Relaxed point defects in Al3SbTe3 (Cm)

Each is one defect in a periodic cell, named by the atoms that it adds and removes. Nearby atoms may have rearranged, and its site needn't be the most stable one. Unless it was free, the lattice is the bulk crystal's, which may come from another functional.

Al in place of one Te atom (Al25Sb8Te23, charge +3), relaxed in r2SCAN+rVV10:
56
Lattice="8.4542 8.4814 -0.0155 -8.4542 8.4814 0.0155 8.4411 0 11.9593" pbc="T T T"
Al -4.378 8.512 0.027
Al 4.15 8.502 0.063
Al 0.077 4.138 0.198
Sb -2.383 12.732 1.222
Sb -2.31 4.207 1.286
Te -2.047 8.403 1.337
Sb 1.868 8.494 1.348
Te 6.455 8.489 1.384
Sb -6.612 8.584 1.398
Te 2.227 12.716 1.366
Te 2.318 4.041 1.714
Al -1.512 10.663 2.489
Al 2.033 14.904 2.828
Al -2.015 6.25 2.894
Al 6.412 6.278 2.884
Al 2.143 6.387 2.928
Al 2.241 10.54 2.948
Al 6.41 10.669 2.928
Al 2.344 1.766 3.369
Te 4.3 6.575 4.495
Te 4.223 14.926 4.455
Te 0.021 6.238 4.582
Te 8.476 6.208 4.554
Te 4.324 10.548 4.611
Te 8.474 10.667 4.637
Te 0.068 10.785 4.557
Al 3.941 0.577 5.429
Al -0.076 8.508 5.91
Al 8.232 8.438 5.996
Al 4.183 12.735 6.106
Al 4.236 4.865 6.463
Sb 1.865 4.252 7.208
Sb -2.357 8.648 7.25
Te 2.144 8.516 7.348
Sb 1.853 12.731 7.265
Sb 6.032 8.45 7.4
Te 10.54 8.478 7.426
Te 6.477 12.779 7.402
Te 6.566 4.367 7.468
Al 2.127 6.324 8.875
Al 6.331 10.564 8.924
Al 2.109 10.685 8.902
Al 10.615 10.758 8.917
Al 6.283 14.965 8.875
Al 6.337 2.184 8.964
Al 10.611 6.189 8.966
Al 6.433 6.508 9.11
Te 8.478 1.982 10.54
Te 8.494 10.497 10.503
Te 4.209 10.744 10.54
Te 8.471 15.018 10.479
Te 4.203 6.255 10.58
Te 12.724 6.268 10.559
Te 12.689 10.748 10.556
Te 8.593 6.42 10.691
Al 8.39 12.75 11.924

Al in place of one Te atom (Al25Sb8Te23, charge -1), relaxed in r2SCAN+rVV10:
56
Lattice="8.4542 8.4814 -0.0155 -8.4542 8.4814 0.0155 8.4411 0 11.9593" pbc="T T T"
Al -0.087 4.202 0.097
Al 3.981 8.476 0.098
Al -0.094 12.747 0.107
Sb -6.235 8.486 1.238
Sb -2.355 4.222 1.366
Te 2.217 4.265 1.443
Te 6.323 8.486 1.433
Sb -2.357 12.748 1.387
Te 2.215 12.706 1.447
Al -1.777 8.491 1.523
Sb 1.651 8.485 1.461
Al 2.251 2.014 2.905
Al -1.931 6.346 2.879
Al -1.92 10.627 2.893
Al 6.372 10.675 2.936
Al 2.228 14.953 2.905
Al 6.368 6.3 2.951
Al 2.092 6.4 3.042
Al 2.109 10.563 3.046
Te 4.338 2.017 4.547
Te 8.542 6.293 4.515
Te 8.549 10.653 4.496
Te 4.332 14.935 4.528
Te 4.259 6.456 4.606
Te 4.281 10.491 4.612
Te 0.064 6.164 4.72
Te 0.073 10.774 4.723
Al 4.141 4.191 6.044
Al 8.436 8.479 6.03
Al 4.153 12.763 6.032
Al -0.06 8.467 6.056
Sb 1.842 4.202 7.319
Sb -2.364 8.482 7.333
Sb 6.139 8.487 7.281
Sb 1.867 12.768 7.314
Te 6.43 4.207 7.414
Te 2.214 8.48 7.428
Te 10.695 8.487 7.435
Te 6.427 12.761 7.422
Al 2.117 6.268 8.92
Al 6.339 6.413 8.891
Al 6.335 10.549 8.905
Al 2.118 10.692 8.915
Al 6.344 2.023 8.968
Al 10.578 6.29 8.953
Al 10.559 10.675 8.96
Al 6.336 14.941 8.973
Te 4.249 6.216 10.501
Te 4.237 10.717 10.508
Te 8.488 1.988 10.576
Te 12.667 6.251 10.613
Te 8.436 6.429 10.565
Te 8.427 10.509 10.587
Te 12.665 10.691 10.598
Te 8.479 14.957 10.577
Al 4.617 8.463 11.94
